Relaxed surfaces of SrAsBO5 (P31)

Miller indices refer to the conventional cell with roughly a = 7.1 Å, c = 6.9 Å. A slab's termination, or an adsorbate's site, needn't be the most stable one. Unless it was free, the lattice is the bulk crystal's, which may come from another functional.

A (10-10) slab (6 As, 6 B, 30 O and 6 Sr atoms), relaxed in r2SCAN with the first 18 atoms held:
48
Lattice="6.8828 0 0 0 7.0924 0 0 0 28.9072" pbc="T T F"
B 2.144 3.116 11.994
O 4.517 6.835 12.269
O 2.464 1.674 12.378
O 0.169 5.313 12.561
O 2.229 3.717 13.401
O 6.811 1.166 13.842
As 1.162 4.97 13.936
Sr 4.59 4.983 13.925
O 2.223 6.184 14.288
O 4.634 2.677 14.906
Sr 2.296 1.452 15.064
As 5.751 1.468 15.069
O 0.045 4.507 15.065
O 4.758 0.106 15.461
O 6.818 1.631 16.422
O 2.339 3.454 16.571
O 4.524 5.29 16.718
B 4.438 6.81 16.901
O 0.193 4.58 7.804
O 4.783 6.18 8.606
As 5.86 4.951 8.859
Sr 2.443 5.033 9.048
O 4.761 3.674 9.331
O 6.835 5.215 10.305
O 2.349 7.056 10.402
O 4.611 1.764 10.662
B 4.48 3.273 10.741
O 3.1 3.653 11.061
As 3.487 0.689 11.38
Sr 6.863 0.64 11.458
O 0.804 3.19 11.468
B 6.734 4.287 11.487
O 5.397 3.818 11.702
O 3.092 0.118 17.217
Sr 0.044 4.189 17.505
As 3.434 4.228 17.554
O 0.771 6.736 17.639
B 6.733 0.743 17.672
O 5.376 0.252 17.853
B 2.123 6.661 18.158
O 4.526 3.337 18.434
O 2.398 5.211 18.49
O 0.194 1.805 18.682
O 2.234 0.2 19.501
Sr 4.449 1.433 19.921
As 1.068 1.338 20.148
O 2.124 2.498 20.652
O 6.686 0.785 21.058

A (11-20) slab (9 As, 9 B, 45 O and 9 Sr atoms), relaxed in r2SCAN with the first 24 atoms held:
72
Lattice="6.8828 0 0 0 12.2843 0 0 0 25.5999" pbc="T T F"
O 2.339 3.487 11.246
O 6.811 9.011 11.285
O 0.169 0.959 12.249
O 4.758 7.284 12.157
O 2.229 11.441 12.179
O 4.524 5.003 12.292
Sr 0.001 3.645 12.471
As 3.456 3.65 12.455
Sr 2.296 8.648 12.487
As 5.751 8.659 12.499
O 4.517 2.423 12.757
O 4.634 9.788 12.962
B 4.438 6.228 13.21
As 1.162 12.259 13.269
Sr 4.59 12.275 13.266
O 3.1 6.421 13.695
O 2.464 4.041 13.817
O 0.806 5.805 13.796
O 6.818 8.124 13.752
O 0.045 11.294 14.015
O 2.223 0.85 14.181
B 2.144 5.482 14.205
O 5.394 6.2 14.278
B 6.733 6.717 14.354
O 0.048 2.666 7.668
O 2.221 9.899 7.653
O 4.679 1.149 8.628
As 5.801 2.447 8.836
O 2.204 5.186 8.843
As 3.386 9.846 8.809
Sr 2.311 2.744 8.884
O 0.139 7.155 8.892
Sr 6.859 9.57 8.879
O 4.592 11.091 8.876
O 4.383 8.527 8.966
O 4.748 3.679 9.226
B 4.394 0.084 9.637
Sr 4.601 6.138 9.658
As 1.161 6.136 9.777
O 3.005 0.257 10.065
O 6.807 1.942 10.195
O 2.449 10.164 10.274
O 0.71 11.862 10.26
B 2.085 11.585 10.553
O 0.043 5.221 10.681
O 5.312 0.123 10.784
B 6.675 0.565 10.753
O 2.241 6.99 10.779
O 6.819 3.025 15.045
O 2.332 9.32 15.051
O 4.873 1.14 15.681
O 2.227 5.276 15.746
O 4.365 11.149 15.694
O 0.135 7.098 15.82
Sr 6.844 9.668 15.804
Sr 2.3 2.621 15.85
As 5.733 2.571 16.181
As 3.443 9.754 16.171
B 4.631 0.005 16.596
Sr 4.572 6.146 16.648
O 4.527 3.579 16.692
O 4.609 8.7 16.679
As 1.159 6.118 16.852
O 3.452 0.331 17.411
O 6.796 1.895 17.432
O 2.391 10.449 17.422
O 5.849 11.961 17.366
B 6.871 0.52 17.643
O 0.054 5.11 17.557
O 2.242 7.035 17.692
B 2.383 11.822 17.654
O 1.201 0.07 18.096
